Relaxed crystal structures

CsAgBrCl (P4/nmm), relaxed in r2SCAN+rVV10:
{"group": "P4/nmm", "origin": 2, "cell": {"a": 5.182, "c": 9.862}, "sites": [["Cs", "2c", 0.25, 0.25, 0.2969], ["Ag", "2c", 0.25, 0.25, 0.8929], ["Br", "2a", 0.75, 0.25, 0], ["Cl", "2c", 0.25, 0.25, 0.6396]]}

Cs2SnBr2Cl2 (I4/mmm), relaxed in r2SCAN+rVV10:
{"group": "I4/mmm", "cell": {"a": 5.502, "c": 17.894}, "sites": [["Cs", "4e", 0, 0, 0.3637], ["Sn", "2a", 0, 0, 0], ["Cl", "4c", 0, 0.5, 0], ["Br", "4e", 0, 0, 0.165]]}

Cs4AuCl3 (P4/mmm), relaxed in r2SCAN+rVV10:
{"group": "P4/mmm", "cell": {"a": 8.255, "c": 4.092}, "sites": [["Cs", "4k", 0.2547, 0.2547, 0.5], ["Au", "1a", 0, 0, 0], ["Cl", "1c", 0.5, 0.5, 0], ["Cl", "2f", 0, 0.5, 0]]}

Cs4AgCl3 (P4/mmm), relaxed in r2SCAN+rVV10:
{"group": "P4/mmm", "cell": {"a": 8.343, "c": 4.104}, "sites": [["Cs", "4k", 0.2582, 0.2582, 0.5], ["Ag", "1a", 0, 0, 0], ["Cl", "1c", 0.5, 0.5, 0], ["Cl", "2f", 0, 0.5, 0]]}

Cs5Au2Cl3 (P2/m), relaxed in r2SCAN+rVV10:
{"group": "P2/m", "cell": {"a": 9.207, "b": 4.104, "c": 9.32, "beta": 89.22}, "sites": [["Cs", "2n", 0.1098, 0.5, 0.2146], ["Cs", "2n", 0.6994, 0.5, 0.4019], ["Cs", "1e", 0.5, 0.5, 0], ["Au", "2m", 0.1856, 0, 0.906], ["Cl", "2m", 0.5928, 0, 0.6993], ["Cl", "1c", 0, 0, 0.5]]}

Cs4RbAu2Cl3 (P2/m), relaxed in r2SCAN+rVV10:
{"group": "P2/m", "cell": {"a": 9.185, "b": 4.065, "c": 9.227, "beta": 89.47}, "sites": [["Cs", "2n", 0.107, 0.5, 0.2101], ["Cs", "2n", 0.6978, 0.5, 0.4057], ["Rb", "1e", 0.5, 0.5, 0], ["Au", "2m", 0.1972, 0, 0.9031], ["Cl", "2m", 0.5912, 0, 0.7096], ["Cl", "1c", 0, 0, 0.5]]}

Cs4RbAu2Cl3 (P4/mmm), relaxed in r2SCAN+rVV10:
{"group": "P4/mmm", "cell": {"a": 4.092, "c": 20.526}, "sites": [["Rb", "1c", 0.5, 0.5, 0], ["Cs", "2h", 0.5, 0.5, 0.2028], ["Cs", "2h", 0.5, 0.5, 0.4006], ["Au", "2g", 0, 0, 0.0932], ["Cl", "2g", 0, 0, 0.3012], ["Cl", "1b", 0, 0, 0.5]]}

Cs4RbAu2Cl3 (Amm2), relaxed in r2SCAN+rVV10:
{"group": "Amm2", "cell": {"a": 4.083, "b": 5.788, "c": 29.029}, "sites": [["Rb", "2b", 0.5, 0, 0.497], ["Cs", "2b", 0.5, 0, 0.1074], ["Cs", "2b", 0.5, 0, 0.7037], ["Cs", "2b", 0.5, 0, 0.3044], ["Cs", "2b", 0.5, 0, 0.9026], ["Au", "2a", 0, 0, 0.0076], ["Au", "2a", 0, 0, 0.5943], ["Cl", "2a", 0, 0, 0.2058], ["Cl", "2a", 0, 0, 0.8033], ["Cl", "2a", 0, 0, 0.4045]]}
